Relaxed surfaces of CdRhO3 (R-3)

Miller indices refer to the conventional cell with roughly a = 5.3 Å, c = 14.8 Å. A slab's termination, or an adsorbate's site, needn't be the most stable one. Unless it was free, the lattice is the bulk crystal's, which may come from another functional.

A (0001) slab with H added as an adsorbate (Cd12HO36Rh12, net moment 10.4 μB), relaxed in r2SCAN with the first 30 atoms held:
61
Lattice="0 9.2154 0 -7.9807 4.6077 0 0 0 23.2532" pbc="T T F"
Cd 0 0 6.485
Cd -2.66 4.608 6.485
Cd -5.32 9.215 6.485
O -1.064 1.792 6.76
O -3.68 2.79 6.76
O -5.897 4.634 6.76
O -0.577 4.634 6.76
O -3.725 6.399 6.76
O -6.34 7.398 6.76
O -1.019 7.398 6.76
O -3.237 9.241 6.76
O -6.385 11.007 6.76
Rh -5.32 3.072 7.814
Rh 0 3.072 7.814
Rh -2.66 7.679 7.814
Rh -2.66 1.536 7.9
Rh -5.32 6.144 7.9
Rh 0 6.144 7.9
O -1.651 2.951 8.946
O -4.6 4.562 8.946
O -7.051 6.31 8.946
O -1.73 6.31 8.946
O -4.311 7.559 8.946
O -7.26 9.17 8.946
O -1.94 9.17 8.946
O -4.39 10.918 8.946
O -6.971 12.166 8.946
Cd 0 0 9.985
Cd -2.66 4.608 9.985
Cd -5.32 9.215 9.985
Cd -0.001 3.079 10.748
Cd -5.323 3.09 10.759
Cd -2.661 7.681 10.752
O -0.928 1.382 11.809
O -3.366 3.131 11.783
O -0.985 4.728 11.839
O -6.346 4.751 11.803
O -6.071 7.747 11.847
O -0.735 7.745 11.814
O -3.682 9.34 11.782
O -6.249 10.605 11.789
O -3.574 6.003 11.855
Rh -2.668 1.575 12.812
Rh -7.957 4.638 12.933
Rh -5.341 6.17 12.876
Rh -5.314 9.257 12.935
Rh -7.964 10.784 12.857
Rh -2.638 4.601 12.953
O -2.051 3.023 14.007
O -4.281 4.926 14.019
O -6.943 5.92 14.022
O -4.813 7.705 14.046
O -6.908 9.598 14.031
O -4.253 10.55 13.961
O -7.393 12.298 13.99
O -1.533 5.842 14.051
O -1.716 9.415 14.066
Cd -2.765 7.49 14.208
Cd -7.926 7.793 14.193
Cd -5.314 3.118 14.273
H -1.557 9.898 14.889

A (0001) slab with OH added as an adsorbate (Cd12HO37Rh12, net moment 12.6 μB), relaxed in r2SCAN with the first 30 atoms held:
62
Lattice="0 9.2154 0 -7.9807 4.6077 0 0 0 23.2532" pbc="T T F"
Cd 0 0 6.485
Cd -2.66 4.608 6.485
Cd -5.32 9.215 6.485
O -1.064 1.792 6.76
O -3.68 2.79 6.76
O -5.897 4.634 6.76
O -0.577 4.634 6.76
O -3.725 6.399 6.76
O -6.34 7.398 6.76
O -1.019 7.398 6.76
O -3.237 9.241 6.76
O -6.385 11.007 6.76
Rh -5.32 3.072 7.814
Rh 0 3.072 7.814
Rh -2.66 7.679 7.814
Rh -2.66 1.536 7.9
Rh -5.32 6.144 7.9
Rh 0 6.144 7.9
O -1.651 2.951 8.946
O -4.6 4.562 8.946
O -7.051 6.31 8.946
O -1.73 6.31 8.946
O -4.311 7.559 8.946
O -7.26 9.17 8.946
O -1.94 9.17 8.946
O -4.39 10.918 8.946
O -6.971 12.166 8.946
Cd 0 0 9.985
Cd -2.66 4.608 9.985
Cd -5.32 9.215 9.985
Cd -5.319 3.07 10.773
Cd -2.66 7.681 10.791
Cd 0 3.073 10.871
O -0.961 1.299 11.727
O -1.053 4.793 11.73
O -5.964 7.733 11.728
O -3.379 3.116 11.802
O -6.325 4.729 11.802
O -3.593 5.976 11.841
O -0.717 7.719 11.842
O -3.669 9.346 11.837
O -6.253 10.586 11.803
Rh -2.64 1.535 12.849
Rh -5.328 6.161 12.849
Rh 0.001 0.016 12.938
Rh -2.643 4.602 12.941
Rh -0.011 6.128 12.852
Rh -5.333 9.207 12.939
O -1.921 3.046 13.84
O -6.995 6.029 13.838
O -7.042 9.359 13.841
O -4.301 4.896 14.011
O -1.601 5.894 13.992
O -4.731 7.656 13.979
O -1.644 9.487 13.98
O -4.25 10.496 14.01
O -7.408 12.257 14.011
Cd -5.32 3.074 14.239
Cd -2.659 7.68 14.378
Cd -7.978 7.675 15.009
O -7.889 7.518 17.032
H -0.255 3.698 17.46
